Relaxed surfaces of ScWC2 (Pnma)

Miller indices refer to the conventional cell with roughly a = 5.5 Å, b = 3.2 Å, c = 10.6 Å. A slab's termination, or an adsorbate's site, needn't be the most stable one. Unless it was free, the lattice is the bulk crystal's, which may come from another functional.

A (101) slab (24 C, 12 Sc and 12 W atoms), relaxed in r2SCAN:
48
Lattice="3.2123 0 0 0 11.8915 0 0 0 29.1064" pbc="T T F"
Sc 2.409 2.096 7.762
Sc 0.803 8.712 8.111
C 2.409 10.455 8.215
C 2.409 7.312 8.452
C 2.409 4.032 8.625
W 0.803 11.461 8.891
C 0.803 1.532 9.018
W 2.409 5.777 9.722
C 2.409 7.95 9.742
W 0.803 3.516 9.784
W 2.409 9.805 10.657
C 0.803 5.422 10.89
C 0.803 11.201 10.893
Sc 2.409 1.094 11.072
C 0.803 2.684 11.641
Sc 0.803 7.451 11.913
Sc 2.409 4.461 12.453
C 2.409 9.151 12.5
Sc 0.803 10.824 13.172
C 2.409 0.748 13.323
C 2.409 6.546 13.425
W 0.803 2.032 13.542
C 0.803 4.039 14.096
W 2.409 8.531 14.493
W 0.803 5.943 14.614
C 2.409 10.434 15.01
W 2.409 0.55 15.564
C 0.803 7.928 15.681
C 0.803 1.834 15.784
Sc 2.409 3.65 15.935
C 0.803 5.322 16.607
Sc 0.803 10.012 16.653
Sc 2.409 7.022 17.193
C 2.409 11.789 17.465
Sc 0.803 1.488 18.034
C 2.409 3.272 18.213
C 2.409 9.051 18.216
W 0.803 4.668 18.449
W 2.409 10.957 19.322
C 0.803 6.523 19.365
W 0.803 8.696 19.384
C 2.409 1.049 20.089
W 2.409 3.012 20.215
C 0.803 10.441 20.482
C 0.803 7.161 20.654
C 0.803 4.019 20.891
Sc 2.409 5.761 20.995
Sc 0.803 0.486 21.345

A (102) slab (24 C, 12 Sc and 12 W atoms), relaxed in r2SCAN:
48
Lattice="3.2123 0 0 0 15.2809 0 0 0 25.2602" pbc="T T F"
C 0.803 2.39 7.539
Sc 2.409 0.772 7.586
Sc 2.409 4.171 7.803
C 0.803 14.105 7.791
C 2.409 6.727 7.975
C 2.409 10.817 8.113
W 2.409 12.907 8.196
W 2.409 8.89 8.471
W 0.803 6.476 9.158
C 0.803 4.477 9.363
W 0.803 2.375 9.579
C 0.803 8.714 9.705
C 2.409 1.107 9.781
Sc 0.803 11.01 10.024
C 2.409 12.888 10.083
Sc 0.803 14.643 10.255
Sc 2.409 4.658 11.228
C 0.803 6.419 11.269
Sc 2.409 8.366 11.448
C 0.803 2.917 11.747
C 2.409 10.645 11.763
W 2.409 1.623 12.037
C 2.409 14.834 12.075
W 2.409 12.864 12.191
W 0.803 10.453 13.069
W 0.803 6.413 13.223
C 0.803 8.483 13.185
C 2.409 5.119 13.513
C 0.803 12.672 13.498
Sc 0.803 14.951 13.813
C 2.409 1.617 13.991
Sc 0.803 3.378 14.032
Sc 2.409 8.674 15.006
C 0.803 10.429 15.178
Sc 2.409 12.307 15.236
C 0.803 6.929 15.479
C 2.409 14.603 15.555
W 2.409 5.661 15.682
C 2.409 3.559 15.897
W 2.409 1.56 16.102
W 0.803 14.427 16.789
W 0.803 10.41 17.064
C 0.803 12.5 17.147
C 0.803 1.309 17.285
Sc 0.803 3.866 17.457
C 2.409 9.212 17.47
C 2.409 5.646 17.721
Sc 0.803 7.264 17.674

A (103) slab (32 C, 16 Sc and 16 W atoms), relaxed in r2SCAN:
64
Lattice="3.2123 0 0 0 19.6724 0 0 0 28.0151" pbc="T T F"
C 2.409 1.377 7.645
Sc 2.409 18.729 7.737
C 0.803 17.013 7.878
Sc 2.409 15.45 8.226
W 0.803 1.493 8.755
C 0.803 13.609 8.789
C 0.803 19.335 9.305
W 2.409 12.515 9.418
C 2.409 10.467 9.723
W 0.803 17.383 9.93
C 2.409 16.202 10.33
C 2.409 6.45 10.39
W 2.409 8.652 10.463
C 0.803 2.2 10.686
Sc 2.409 4.037 10.666
Sc 2.409 0.36 11.12
Sc 0.803 14.596 11.126
C 2.409 12.87 11.274
W 0.803 6.459 11.614
Sc 0.803 11.037 11.576
C 0.803 8.738 11.703
C 0.803 18.432 11.881
C 0.803 4.533 12.177
W 2.409 17.191 12.432
W 0.803 2.507 12.723
C 2.409 15.166 12.863
C 2.409 1.286 13.209
C 2.409 11.018 13.347
W 2.409 13.263 13.349
Sc 2.409 8.734 13.483
C 0.803 6.789 13.674
Sc 2.409 5.039 13.986
Sc 0.803 19.315 14.029
C 2.409 17.565 14.341
Sc 0.803 15.62 14.533
W 0.803 11.091 14.666
C 0.803 13.336 14.668
C 0.803 3.396 14.806
C 0.803 9.188 15.152
W 2.409 2.174 15.292
W 0.803 7.163 15.583
C 2.409 0.149 15.839
C 2.409 5.922 16.134
C 2.409 15.616 16.312
Sc 2.409 13.317 16.439
W 2.409 17.895 16.401
C 0.803 11.484 16.742
Sc 0.803 4.321 16.895
Sc 2.409 9.758 16.889
Sc 0.803 0.645 17.349
C 2.409 2.481 17.329
W 0.803 15.702 17.552
C 0.803 17.904 17.625
C 0.803 8.152 17.685
W 2.409 6.971 18.085
C 0.803 13.887 18.292
W 0.803 11.839 18.598
C 2.409 5.019 18.71
C 2.409 10.745 19.226
W 2.409 3.189 19.26
Sc 0.803 8.904 19.789
C 2.409 7.341 20.137
Sc 0.803 5.625 20.278
C 0.803 3.305 20.37

A (001) slab (8 C, 4 Sc and 4 W atoms), relaxed in r2SCAN:
16
Lattice="3.2123 0 0 0 5.5407 0 0 0 25.2201" pbc="T T F"
C 2.409 4.291 7.656
W 0.803 4.925 8.569
Sc 2.409 2.386 8.917
C 0.803 0.931 9.888
C 0.803 3.642 9.987
Sc 2.409 5.098 11.191
W 0.803 2.224 11.493
C 2.409 1.422 12.523
C 0.803 4.119 12.697
W 2.409 3.317 13.727
Sc 0.803 0.442 14.029
C 2.409 1.899 15.234
C 2.409 4.609 15.332
Sc 0.803 3.155 16.303
W 2.409 0.615 16.651
C 0.803 1.249 17.564

A (111) slab (32 C, 16 Sc and 16 W atoms), relaxed in r2SCAN:
64
Lattice="6.4046 0 0 1.6112 10.8826 0 0 0 25.4944" pbc="T T F"
C 5.907 8.191 7.447
Sc 1.5 9.649 7.629
W 4.94 9.911 7.731
C 5.738 4.154 8.153
W 7.169 6.759 8.3
Sc 3.993 6.988 8.32
C 4.708 0.041 8.634
C 3.259 10.64 8.567
C 2.333 5.388 8.652
C 5.55 5.384 8.805
C 1.877 8.097 9.15
Sc 3.903 3.831 9.318
W 0.98 4.123 9.363
C 1.974 2.457 9.542
W 3.245 0.851 9.911
Sc 6.443 1.113 9.928
W 3.176 9.325 10.172
Sc 6.37 8.971 10.261
C 4.306 7.637 10.478
C 4.48 2.095 10.838
W 5.534 6.105 10.791
Sc 2.383 6.371 10.96
C 0.754 4.649 11.371
C 1.639 10.059 11.402
C 4.784 10.277 11.397
C 4.023 4.803 11.472
Sc 2.401 3.11 11.948
C 6.723 7.379 11.9
W 5.682 3.348 12.02
C 0.445 1.789 12.29
W 1.676 0.147 12.6
Sc 4.799 0.448 12.616
Sc 4.788 8.305 12.879
W 1.507 8.607 12.894
C 2.738 6.965 13.204
W 3.905 5.405 13.475
Sc 7.186 5.644 13.547
C 2.864 1.375 13.595
C 5.563 3.951 14.023
C 2.429 4.105 14.123
C 6.414 9.359 14.097
C 3.154 9.578 14.092
Sc 0.799 2.383 14.534
W 4.053 2.648 14.703
C 5.107 6.659 14.657
C 5.281 1.117 15.016
Sc 4.828 10.665 15.234
W 1.617 10.311 15.323
Sc 3.144 7.64 15.566
W 6.341 7.902 15.583
C 1.209 6.296 15.953
W 2.202 4.63 16.131
Sc 5.684 4.923 16.177
C 1.305 0.657 16.345
C 4.037 3.37 16.689
C 0.849 3.366 16.843
C 4.878 8.713 16.861
C 1.535 8.996 16.927
Sc 5.594 1.765 17.175
W 2.418 1.995 17.195
C 3.849 4.6 17.342
W 6.258 9.726 17.763
Sc 3.294 9.987 17.865
C 3.68 0.563 18.047

A (102) slab with H added as an adsorbate (48 C, 1 H, 24 Sc and 24 W atoms), relaxed in r2SCAN with the first 48 atoms held:
97
Lattice="6.4247 0 0 0 15.2809 0 0 0 25.2602" pbc="T T F"
Sc 2.409 0.772 6.336
Sc 5.622 0.772 6.336
C 0.803 2.39 6.289
C 4.015 2.39 6.289
C 0.803 14.105 6.541
C 4.015 14.105 6.541
Sc 2.409 4.171 6.553
Sc 5.622 4.171 6.553
C 2.409 6.727 6.725
C 5.622 6.727 6.725
C 2.409 10.817 6.863
C 5.622 10.817 6.863
W 2.409 12.907 6.946
W 5.622 12.907 6.946
W 2.409 8.89 7.221
W 5.622 8.89 7.221
W 0.803 6.476 7.908
W 4.015 6.476 7.908
C 0.803 4.477 8.113
C 4.015 4.477 8.113
W 0.803 2.375 8.329
W 4.015 2.375 8.329
C 2.409 1.107 8.531
C 5.622 1.107 8.531
C 0.803 8.714 8.455
C 4.015 8.714 8.455
Sc 0.803 11.01 8.774
Sc 4.015 11.01 8.774
C 2.409 12.888 8.833
C 5.622 12.888 8.833
Sc 0.803 14.643 9.005
Sc 4.015 14.643 9.005
Sc 2.409 4.658 9.978
Sc 5.622 4.658 9.978
C 0.803 6.419 10.019
C 4.015 6.419 10.019
Sc 2.409 8.366 10.198
Sc 5.622 8.366 10.198
C 0.803 2.917 10.497
C 4.015 2.917 10.497
C 2.409 10.645 10.513
C 5.622 10.645 10.513
W 2.409 1.623 10.787
W 5.622 1.623 10.787
C 2.409 14.834 10.825
C 5.622 14.834 10.825
W 2.409 12.864 10.941
W 5.622 12.864 10.941
W 0.803 10.455 11.819
W 4.015 10.455 11.819
C 0.803 8.484 11.939
C 4.015 8.484 11.939
W 0.801 6.415 11.98
W 4.018 6.415 11.98
C 0.803 12.674 12.248
C 4.015 12.674 12.248
C 2.409 5.12 12.281
C 5.622 5.119 12.258
Sc 0.805 14.949 12.561
Sc 4.014 14.949 12.561
C 2.409 1.622 12.745
C 5.622 1.611 12.737
Sc 0.799 3.376 12.779
Sc 4.019 3.376 12.779
Sc 2.409 8.678 13.763
Sc 5.622 8.676 13.761
C 0.8 10.437 13.926
C 4.019 10.437 13.926
Sc 2.409 12.312 13.984
Sc 5.622 12.316 13.986
C 0.806 6.935 14.231
C 4.012 6.935 14.231
C 2.409 14.604 14.3
C 5.622 14.604 14.308
W 2.409 5.647 14.403
W 5.622 5.669 14.436
C 5.622 3.55 14.621
C 2.409 3.562 14.66
W 5.622 1.543 14.841
W 2.409 1.558 14.848
W 0.808 14.437 15.538
W 4.01 14.437 15.538
W 0.804 10.425 15.811
W 4.014 10.425 15.811
C 0.808 12.509 15.895
C 4.011 12.509 15.895
C 0.798 1.318 16.033
C 4.021 1.318 16.033
Sc 0.769 3.824 16.148
Sc 4.049 3.824 16.148
C 2.409 9.229 16.212
C 5.622 9.231 16.224
Sc 0.79 7.301 16.409
Sc 4.028 7.301 16.409
C 2.409 5.707 16.549
C 5.622 5.666 16.466
H 2.409 4.974 17.407

A (102) slab with H added as an adsorbate (48 C, 1 H, 24 Sc and 24 W atoms), relaxed in r2SCAN with the first 48 atoms held:
97
Lattice="6.4247 0 0 0 15.2809 0 0 0 25.2602" pbc="T T F"
Sc 2.409 0.772 6.336
Sc 5.622 0.772 6.336
C 0.803 2.39 6.289
C 4.015 2.39 6.289
C 0.803 14.105 6.541
C 4.015 14.105 6.541
Sc 2.409 4.171 6.553
Sc 5.622 4.171 6.553
C 2.409 6.727 6.725
C 5.622 6.727 6.725
C 2.409 10.817 6.863
C 5.622 10.817 6.863
W 2.409 12.907 6.946
W 5.622 12.907 6.946
W 2.409 8.89 7.221
W 5.622 8.89 7.221
W 0.803 6.476 7.908
W 4.015 6.476 7.908
C 0.803 4.477 8.113
C 4.015 4.477 8.113
W 0.803 2.375 8.329
W 4.015 2.375 8.329
C 2.409 1.107 8.531
C 5.622 1.107 8.531
C 0.803 8.714 8.455
C 4.015 8.714 8.455
Sc 0.803 11.01 8.774
Sc 4.015 11.01 8.774
C 2.409 12.888 8.833
C 5.622 12.888 8.833
Sc 0.803 14.643 9.005
Sc 4.015 14.643 9.005
Sc 2.409 4.658 9.978
Sc 5.622 4.658 9.978
C 0.803 6.419 10.019
C 4.015 6.419 10.019
Sc 2.409 8.366 10.198
Sc 5.622 8.366 10.198
C 0.803 2.917 10.497
C 4.015 2.917 10.497
C 2.409 10.645 10.513
C 5.622 10.645 10.513
W 2.409 1.623 10.787
W 5.622 1.623 10.787
C 2.409 14.834 10.825
C 5.622 14.834 10.825
W 2.409 12.864 10.941
W 5.622 12.864 10.941
W 0.803 10.455 11.817
W 4.016 10.455 11.817
C 0.802 8.484 11.936
C 4.017 8.484 11.936
W 0.803 6.413 11.982
W 4.015 6.413 11.982
C 0.803 12.674 12.249
C 4.015 12.674 12.249
C 2.409 5.115 12.256
C 5.622 5.119 12.264
Sc 0.802 14.95 12.563
Sc 4.016 14.95 12.563
C 2.409 1.613 12.741
C 5.622 1.623 12.747
Sc 0.805 3.374 12.782
Sc 4.014 3.374 12.782
Sc 2.409 8.671 13.754
Sc 5.622 8.676 13.758
C 0.804 10.433 13.925
C 4.014 10.433 13.925
Sc 2.409 12.31 13.985
Sc 5.622 12.306 13.984
C 0.804 6.933 14.217
C 4.014 6.933 14.217
C 2.409 14.602 14.311
C 5.622 14.603 14.302
W 2.409 5.656 14.426
W 5.622 5.657 14.384
C 2.409 3.552 14.638
C 5.622 3.576 14.651
W 2.409 1.553 14.854
W 5.622 1.562 14.852
W 0.798 14.43 15.538
W 4.02 14.43 15.538
W 0.803 10.413 15.809
W 4.015 10.413 15.809
C 0.8 12.499 15.895
C 4.019 12.499 15.895
C 0.804 1.307 16.035
C 4.014 1.307 16.035
Sc 0.803 3.854 16.192
Sc 4.015 3.854 16.192
C 2.409 9.199 16.206
C 5.622 9.208 16.209
Sc 0.823 7.287 16.381
Sc 3.995 7.287 16.381
C 2.409 5.676 16.457
C 5.622 5.552 16.581
H 5.622 6.175 17.525

A (101) slab (16 C, 8 Sc and 8 W atoms), relaxed in r2SCAN:
32
Lattice="3.2123 0 0 0 11.8915 0 0 0 24.2038" pbc="T T F"
Sc 2.409 2.062 7.772
Sc 0.803 8.704 8.125
C 2.409 10.452 8.21
C 2.409 7.304 8.457
C 2.409 4 8.604
W 0.803 11.456 8.881
C 0.803 1.528 9.059
W 2.409 5.743 9.703
C 2.409 7.937 9.746
W 0.803 3.494 9.777
W 2.409 9.825 10.643
C 0.803 5.379 10.893
C 0.803 11.205 10.89
Sc 2.409 1.108 11.088
C 0.803 2.72 11.7
Sc 0.803 7.432 11.797
Sc 2.409 4.459 12.407
C 2.409 9.172 12.504
Sc 0.803 10.784 13.116
C 2.409 0.687 13.314
C 2.409 6.512 13.311
W 0.803 2.067 13.561
W 2.409 8.398 14.427
C 0.803 3.955 14.458
W 0.803 6.148 14.5
C 2.409 10.364 15.145
W 2.409 0.435 15.323
C 0.803 7.891 15.6
C 0.803 4.587 15.747
C 0.803 1.44 15.994
Sc 2.409 3.187 16.079
Sc 0.803 9.83 16.432

A (101) slab with H added as an adsorbate (32 C, 1 H, 16 Sc and 16 W atoms), relaxed in r2SCAN with the first 32 atoms held:
65
Lattice="6.4247 0 0 0 11.8915 0 0 0 24.2038" pbc="T T F"
Sc 2.409 2.062 6.522
Sc 5.622 2.062 6.522
Sc 0.803 8.704 6.875
Sc 4.015 8.704 6.875
C 2.409 10.452 6.96
C 5.622 10.452 6.96
C 2.409 7.304 7.207
C 5.622 7.304 7.207
C 2.409 4 7.354
C 5.622 4 7.354
W 0.803 11.456 7.631
W 4.015 11.456 7.631
C 0.803 1.528 7.809
C 4.015 1.528 7.809
W 0.803 3.494 8.527
W 4.015 3.494 8.527
W 2.409 5.743 8.453
W 5.622 5.743 8.453
C 2.409 7.937 8.496
C 5.622 7.937 8.496
W 2.409 9.825 9.393
W 5.622 9.825 9.393
C 0.803 5.379 9.643
C 4.015 5.379 9.643
C 0.803 11.205 9.64
C 4.015 11.205 9.64
Sc 2.409 1.108 9.838
Sc 5.622 1.108 9.838
C 0.803 2.72 10.45
C 4.015 2.72 10.45
Sc 0.803 7.432 10.547
Sc 4.015 7.432 10.547
Sc 2.409 4.459 11.153
Sc 5.622 4.462 11.154
C 2.409 9.16 11.24
C 5.622 9.188 11.282
Sc 0.813 10.777 11.864
Sc 4.005 10.777 11.864
C 2.409 0.701 12.051
C 5.622 0.668 12.075
C 2.409 6.504 12.066
C 5.622 6.524 12.069
W 0.797 2.071 12.306
W 4.021 2.071 12.306
C 0.802 3.949 13.209
C 4.016 3.949 13.209
W 2.409 8.398 13.165
W 5.622 8.413 13.208
W 0.8 6.149 13.25
W 4.018 6.149 13.25
C 2.409 10.366 13.83
W 2.409 0.424 14.047
C 5.622 10.354 14.035
W 5.622 0.41 14.075
C 0.816 7.886 14.349
C 4.003 7.886 14.349
C 0.802 4.579 14.493
C 4.017 4.579 14.493
C 0.804 1.416 14.741
C 4.015 1.416 14.741
Sc 2.409 3.173 14.833
Sc 5.622 3.174 14.834
Sc 0.909 9.792 15.28
Sc 3.909 9.792 15.28
H 2.409 9.844 16.685
